Relaxed structures from a DFT study of N in place of O at the head-to-tail 90° domain wall on (011) in polar orthorhombic (Pca21) Hf0.5Zr0.5O2

They can include metastable forms and reference structures, such as a clean host or a free molecule. Learned potentials proposed many of the starting structures, and made any amorphous part.

The defect with the wall at one place (Hf44NO175Zr44, charge -1), relaxed in r2SCAN+rVV10:
264
Lattice="7.1427 5.2514 0 0 10.5027 0 3.5713 -0.0123 39.4817" pbc="T T T"
O 1.456 3.398 0.298
O 1.456 8.65 0.298
O 4.91 3.744 0.772
O 1.548 6.093 0.796
O 4.91 8.995 0.772
O 1.548 11.344 0.796
Zr 3.194 2.5 0.936
Zr 3.194 7.751 0.936
Zr 6.729 7.972 0.86
Zr 6.729 13.223 0.86
O 5.057 6.373 0.991
O 5.057 11.625 0.991
O 6.817 9.724 2.164
O 6.817 14.976 2.164
O 2.975 4.116 2.492
O 2.975 9.367 2.492
Hf 4.866 5.073 2.626
O 7.18 7.119 2.629
Hf 4.866 10.325 2.626
O 7.18 12.371 2.629
O 3.191 6.706 2.747
O 3.191 11.957 2.747
Hf 1.342 5.429 2.772
Hf 1.342 10.681 2.772
O 4.974 8.591 3.862
O 4.974 13.843 3.862
O 1.169 3.837 4.348
O 1.17 9.088 4.348
Zr 3.019 2.794 4.427
O 5.417 5.963 4.358
Zr 3.019 8.045 4.427
O 5.417 11.215 4.358
O 1.429 1.209 4.623
O 1.429 6.461 4.623
Zr 6.677 7.726 4.572
Zr 6.677 12.978 4.572
O 3.195 4.557 5.658
O 3.195 9.808 5.658
O 3.696 7.186 6.137
O 6.485 9.313 6.13
O 3.696 12.437 6.137
O 6.485 14.565 6.13
Hf 1.21 5.089 6.214
Hf 1.21 10.341 6.215
Hf 4.89 5.427 6.348
Hf 4.89 10.679 6.348
O 6.756 6.658 6.409
O 6.756 11.909 6.409
O 1.394 3.333 7.4
O 1.394 8.585 7.4
O 4.691 3.866 7.921
O 1.882 5.955 7.916
O 4.69 9.117 7.921
O 1.882 11.206 7.916
Zr 6.548 8.055 8.015
Zr 6.548 13.306 8.016
Zr 3.089 2.476 8.133
Zr 3.088 7.727 8.132
O 4.961 6.478 8.204
O 4.961 11.73 8.203
O 6.748 4.575 9.213
O 6.747 9.827 9.211
O 2.889 4.058 9.701
O 7.265 7.193 9.704
O 2.888 9.309 9.703
O 7.266 12.445 9.704
Hf 4.752 5.102 9.792
Hf 4.75 10.353 9.789
Hf 1.304 5.432 9.921
Hf 1.304 10.684 9.922
O 3.16 6.66 9.984
O 3.16 11.911 9.985
O 4.949 3.338 10.96
O 4.948 8.591 10.962
O 1.102 3.87 11.484
O 5.433 5.961 11.486
O 1.104 9.122 11.487
O 5.435 11.212 11.483
Zr 2.957 2.806 11.587
Zr 2.958 8.055 11.587
Zr 6.639 7.734 11.709
Zr 6.64 12.989 11.709
O 1.368 1.232 11.777
O 1.369 6.485 11.776
O 3.155 4.564 12.811
O 3.154 9.808 12.819
O 3.667 1.933 13.267
O 6.453 4.069 13.267
O 3.672 7.185 13.272
O 6.454 9.317 13.265
Hf 8.299 10.365 13.362
Hf 8.3 15.617 13.366
Hf 4.862 5.426 13.515
Hf 4.863 10.679 13.499
O 6.698 6.671 13.554
O 6.698 11.925 13.551
O 1.341 3.373 14.574
O 1.329 8.621 14.578
O 1.782 0.754 15.047
O 4.717 3.848 15.047
O 1.773 5.997 15.048
O 4.728 9.107 15.056
Zr 6.529 8.028 15.185
Zr 6.518 13.283 15.187
Zr 3.059 2.526 15.27
Zr 3.056 7.778 15.261
O 4.92 11.718 15.346
O 4.925 6.465 15.368
O 6.716 4.472 16.592
O 6.712 9.731 16.57
O 2.927 9.381 16.727
O 2.927 4.107 16.789
O 7.188 7.127 16.871
O 7.132 12.354 16.885
Hf 4.721 5.152 17.024
O 3.008 6.736 17.05
Hf 4.703 10.392 16.969
O 3.062 1.467 17.07
Hf 8.46 5.384 17.082
Hf 8.452 10.635 17.078
O 4.936 3.424 18.26
O 4.921 8.762 18.255
N 4.941 6.232 18.737
O 8.562 8.952 18.735
O 4.912 11.389 18.731
O 8.581 14.224 18.707
Zr 6.691 7.863 18.824
Zr 6.786 13.176 18.825
Zr 3.155 2.535 18.863
O 8.457 6.327 18.929
Zr 3.249 7.696 18.878
O 8.444 11.577 18.934
O 6.701 4.38 20.198
O 6.677 9.634 20.164
O 3.384 4.102 20.451
O 3.39 9.344 20.458
Hf 8.633 5.044 20.567
Hf 8.621 10.286 20.572
O 6.392 12.296 20.602
O 3.194 1.455 20.662
Hf 5.033 5.438 20.651
O 3.151 6.688 20.717
O 6.475 7.027 20.651
Hf 5.028 10.654 20.692
O 8.555 8.587 21.875
O 8.554 13.83 21.868
O 8.18 5.944 22.348
O 5.202 9.038 22.329
O 8.112 11.182 22.334
Zr 3.352 2.747 22.366
O 5.185 3.766 22.352
Zr 3.358 8.005 22.376
Zr 6.852 7.692 22.54
Zr 6.841 12.954 22.514
O 4.944 6.42 22.57
O 4.934 11.649 22.561
O 3.183 4.505 23.669
O 3.194 9.748 23.68
O 2.716 1.892 24.122
O 7.031 4.04 24.112
Hf 5.16 5.054 24.148
O 2.697 7.143 24.113
O 7.027 9.289 24.124
Hf 5.165 10.31 24.16
Hf 8.641 5.391 24.3
Hf 8.631 10.645 24.289
O 6.763 6.632 24.373
O 6.749 11.895 24.363
O 4.992 3.321 25.416
O 4.992 8.564 25.409
O 4.512 5.926 25.889
O 8.82 9.074 25.913
O 4.517 11.178 25.896
O 8.819 14.324 25.915
Zr 6.972 8.018 25.971
Zr 6.969 13.271 25.963
Zr 3.292 2.445 26.077
Zr 3.29 7.693 26.071
O 8.553 6.434 26.171
O 8.546 11.683 26.164
O 6.777 4.529 27.226
O 6.775 9.778 27.226
O 3.48 4.032 27.693
Hf 8.769 5.068 27.746
O 6.264 7.156 27.688
O 3.483 9.281 27.69
Hf 8.767 10.321 27.742
O 6.268 12.407 27.687
O 3.209 1.387 27.949
Hf 5.071 5.399 27.862
O 3.205 6.64 27.944
Hf 5.072 10.652 27.868
O 8.571 8.567 28.967
O 8.573 13.819 28.969
Zr 3.417 2.771 29.539
O 5.267 3.832 29.48
O 8.095 5.933 29.467
Zr 3.418 8.021 29.538
O 5.267 9.084 29.482
O 8.095 11.184 29.467
O 4.993 6.439 29.741
Zr 6.873 7.699 29.653
O 4.995 11.692 29.743
Zr 6.874 12.952 29.652
O 3.217 4.532 30.791
O 3.217 9.784 30.79
O 7.065 4.036 31.261
Hf 5.21 5.076 31.318
O 9.85 7.161 31.257
O 7.066 9.287 31.261
Hf 5.21 10.327 31.319
O 9.851 12.412 31.256
Hf 8.658 5.404 31.445
Hf 8.658 10.656 31.445
O 6.794 6.643 31.521
O 6.795 11.894 31.522
O 5.018 3.327 32.544
O 5.019 8.578 32.545
O 4.543 5.94 33.035
O 8.842 9.087 33.048
O 4.543 11.191 33.035
O 8.842 14.338 33.047
Zr 7.002 8.022 33.117
Zr 7.001 13.274 33.116
Zr 3.317 2.461 33.228
Zr 3.318 7.712 33.228
O 8.581 6.444 33.317
O 8.582 11.696 33.317
O 6.808 4.51 34.417
O 6.807 9.762 34.417
O 3.491 4.047 34.822
O 6.303 7.146 34.824
O 3.491 9.298 34.822
O 6.302 12.398 34.824
Hf 8.799 5.09 34.901
Hf 8.799 10.341 34.901
Hf 5.09 5.394 35.026
Hf 5.09 10.646 35.026
O 3.257 1.408 35.085
O 3.257 6.659 35.085
O 8.626 8.616 36.163
O 8.626 13.867 36.163
O 5.197 3.804 36.625
O 8.221 6.002 36.606
O 5.197 9.056 36.625
O 8.221 11.253 36.606
Zr 3.415 2.732 36.72
Zr 3.415 7.983 36.719
Zr 6.889 7.756 36.788
Zr 6.889 13.008 36.788
O 5.027 6.406 36.891
O 5.027 11.658 36.891
O 10.367 9.667 38.207
O 10.367 14.919 38.207
O 7.018 4.119 38.279
O 7.018 9.37 38.279
O 9.987 7.062 38.445
O 9.987 12.313 38.445
Hf 5.236 5.095 38.512
Hf 5.236 10.346 38.512
Hf 8.633 5.389 38.615
O 6.904 6.728 38.597
Hf 8.633 10.641 38.614
O 6.904 11.979 38.597

The defect with the wall at one place (Hf44NO175Zr44, charge -1), relaxed in r2SCAN+rVV10:
264
Lattice="7.1427 5.2514 0 0 10.5027 0 3.5713 -0.0123 39.4817" pbc="T T T"
O 1.447 3.396 0.306
O 1.447 8.648 0.306
O 4.897 3.742 0.778
O 1.55 6.087 0.805
O 4.897 8.994 0.778
O 1.549 11.338 0.806
Zr 3.183 2.495 0.947
Zr 3.183 7.746 0.947
Zr 6.719 7.973 0.867
Zr 6.719 13.224 0.867
O 5.048 6.371 0.999
O 5.048 11.623 0.999
O 6.809 9.723 2.171
O 6.809 14.974 2.171
O 2.969 4.107 2.503
O 2.969 9.359 2.503
Hf 4.858 5.068 2.634
O 7.178 7.118 2.635
Hf 4.858 10.32 2.633
O 7.179 12.369 2.635
Hf 1.337 5.423 2.78
O 3.187 6.698 2.757
Hf 1.337 10.675 2.78
O 3.187 11.95 2.757
O 4.971 8.584 3.869
O 4.971 13.836 3.869
Zr 3.017 2.786 4.436
O 1.167 3.829 4.358
O 5.417 5.954 4.366
Zr 3.017 8.037 4.437
O 1.167 9.081 4.358
O 5.417 11.206 4.366
O 1.427 1.201 4.632
O 1.427 6.452 4.632
Zr 6.674 7.718 4.58
Zr 6.675 12.969 4.579
O 3.195 4.548 5.667
O 3.195 9.8 5.667
O 3.7 7.176 6.146
O 6.485 9.302 6.14
O 3.699 12.428 6.146
O 6.486 14.553 6.14
Hf 1.211 5.079 6.223
Hf 1.211 10.33 6.223
Hf 4.891 5.417 6.357
O 6.757 6.647 6.418
Hf 4.891 10.668 6.356
O 6.758 11.898 6.417
O 1.398 3.32 7.407
O 1.398 8.572 7.407
O 4.694 3.854 7.932
O 1.889 5.941 7.925
O 4.694 9.105 7.932
O 1.889 11.192 7.926
Zr 6.553 8.042 8.025
Zr 6.553 13.294 8.025
Zr 3.093 2.461 8.142
Zr 3.093 7.712 8.141
O 4.967 6.465 8.214
O 4.967 11.716 8.214
O 6.756 4.563 9.22
O 6.756 9.816 9.217
O 2.892 4.039 9.711
O 7.279 7.181 9.714
O 2.893 9.289 9.712
O 7.281 12.433 9.713
Hf 4.757 5.083 9.801
Hf 4.757 10.334 9.799
Hf 1.312 5.417 9.93
Hf 1.313 10.669 9.931
O 3.171 6.642 9.995
O 3.17 11.893 9.996
O 4.962 3.314 10.96
O 4.963 8.567 10.961
O 1.103 3.859 11.499
O 5.456 5.939 11.495
O 1.108 9.111 11.5
O 5.455 11.191 11.493
Zr 2.965 2.793 11.598
Zr 2.968 8.042 11.596
Zr 6.651 7.708 11.718
Zr 6.654 12.965 11.714
O 1.382 1.216 11.788
O 1.383 6.469 11.787
O 3.175 4.57 12.774
O 3.175 9.814 12.782
O 3.694 1.928 13.279
O 6.453 4.038 13.277
O 3.705 7.183 13.28
O 6.447 9.286 13.284
Hf 8.314 10.335 13.369
Hf 8.317 15.588 13.374
Hf 4.873 5.416 13.514
Hf 4.87 10.673 13.504
O 6.732 6.639 13.571
O 6.726 11.892 13.564
O 1.384 3.316 14.522
O 1.377 8.564 14.523
O 4.663 3.85 15.048
O 1.883 0.684 15.066
O 1.867 5.938 15.057
O 4.663 9.121 15.076
Zr 6.527 8.047 15.169
Zr 6.521 13.295 15.166
Zr 3.072 2.469 15.293
Zr 3.067 7.719 15.28
O 4.949 6.48 15.364
O 4.941 11.728 15.357
O 6.744 4.561 16.338
O 6.732 9.822 16.353
O 7.307 7.205 16.84
O 2.873 4.04 16.868
O 2.865 9.297 16.856
Hf 4.729 10.348 16.944
O 7.249 12.434 16.862
Hf 4.756 5.109 16.974
O 3.148 1.39 17.144
Hf 8.428 5.419 17.081
O 3.112 6.664 17.111
Hf 8.433 10.666 17.079
O 4.932 3.299 18.12
O 4.927 8.631 18.134
Zr 2.937 2.795 18.737
N 5.405 5.982 18.659
Zr 2.978 8.02 18.734
O 8.25 9.126 18.661
O 5.429 11.196 18.652
O 8.251 14.35 18.663
O 8.524 6.466 18.946
Zr 6.6 7.656 18.852
O 8.513 11.711 18.942
Zr 6.632 12.973 18.858
O 3.145 9.777 20.008
O 3.134 4.497 20.068
O 3.668 1.911 20.44
O 6.454 4.021 20.461
Hf 8.289 5.088 20.52
O 3.605 7.172 20.483
O 6.445 9.283 20.462
Hf 8.284 10.332 20.517
Hf 4.867 5.431 20.588
Hf 4.856 10.65 20.643
O 6.7 11.902 20.71
O 6.747 6.647 20.771
O 8.465 8.622 21.813
O 8.47 13.884 21.813
O 8.942 5.974 22.228
O 8.867 11.246 22.244
O 4.753 3.8 22.293
Zr 6.51 8 22.339
O 4.716 9.081 22.263
Zr 6.528 13.236 22.336
Zr 3.065 2.51 22.399
Zr 3.049 7.744 22.429
O 4.923 6.432 22.525
O 4.934 11.659 22.513
O 6.725 4.419 23.846
O 6.707 9.669 23.845
O 2.928 4.091 23.959
O 2.932 9.332 23.987
Hf 4.714 5.099 24.119
O 7.142 7.076 24.052
Hf 4.707 10.359 24.133
O 7.117 12.321 24.069
O 3.072 1.462 24.225
Hf 8.46 5.386 24.214
O 3.057 6.696 24.241
Hf 8.449 10.627 24.23
O 4.922 8.67 25.445
O 4.919 3.423 25.451
O 4.924 6.118 25.884
O 8.581 8.964 25.906
O 4.901 11.366 25.895
O 8.581 14.214 25.918
Zr 3.166 2.521 26.007
Zr 3.163 7.776 26.006
Zr 6.767 7.925 25.956
Zr 6.768 13.185 25.963
O 8.462 6.338 26.081
O 8.451 11.592 26.091
O 6.698 4.429 27.325
O 6.695 9.678 27.318
O 3.382 4.135 27.61
O 3.384 9.386 27.612
Hf 8.635 5.071 27.726
Hf 8.633 10.32 27.726
O 3.196 1.479 27.827
Hf 5.032 5.422 27.848
O 3.201 6.731 27.821
O 6.392 7.077 27.753
O 6.382 12.33 27.755
Hf 5.032 10.672 27.857
O 8.551 8.6 29.014
O 8.553 13.851 29.014
Zr 3.354 2.774 29.52
O 5.193 3.809 29.473
O 8.145 5.968 29.483
Zr 3.354 8.024 29.519
O 5.195 9.06 29.473
O 8.144 11.22 29.481
O 4.944 6.431 29.717
Zr 6.845 7.721 29.669
O 4.943 11.683 29.721
Zr 6.844 12.975 29.669
O 3.19 4.523 30.816
O 3.191 9.773 30.817
O 7.026 4.064 31.256
Hf 5.164 5.083 31.313
O 9.858 7.161 31.261
O 7.026 9.315 31.257
Hf 5.165 10.334 31.315
O 9.859 12.412 31.259
Hf 8.638 5.412 31.447
Hf 8.637 10.664 31.447
O 6.765 6.661 31.512
O 6.766 11.913 31.511
O 5 3.343 32.563
O 5.001 8.594 32.564
O 4.533 5.952 33.039
O 8.812 9.087 33.05
O 4.534 11.204 33.039
O 8.812 14.338 33.049
Zr 6.973 8.03 33.121
Zr 6.972 13.282 33.121
Zr 3.297 2.472 33.229
Zr 3.297 7.723 33.229
O 8.56 6.449 33.314
O 8.56 11.7 33.313
O 6.79 4.512 34.433
O 6.79 9.764 34.433
O 3.468 4.058 34.824
O 6.293 7.148 34.83
O 3.468 9.309 34.824
O 6.293 12.399 34.83
Hf 8.778 5.097 34.904
Hf 8.778 10.349 34.904
Hf 5.07 5.399 35.029
Hf 5.07 10.65 35.029
O 3.24 1.418 35.084
O 3.24 6.669 35.084
O 8.611 8.625 36.173
O 8.611 13.876 36.174
O 5.175 3.804 36.629
O 8.217 6.012 36.613
O 5.175 9.055 36.629
O 8.217 11.264 36.613
Zr 3.395 2.732 36.725
Zr 3.395 7.984 36.725
Zr 6.874 7.762 36.792
Zr 6.874 13.014 36.792
O 5.012 6.406 36.894
O 5.012 11.657 36.894
O 10.354 9.665 38.22
O 10.354 14.916 38.221
O 7.003 4.127 38.279
O 7.003 9.378 38.279
Hf 5.22 5.095 38.517
O 9.982 7.059 38.454
Hf 5.221 10.347 38.517
O 9.982 12.31 38.454
Hf 8.62 5.392 38.62
O 6.894 6.735 38.601
Hf 8.62 10.643 38.619
O 6.894 11.986 38.601
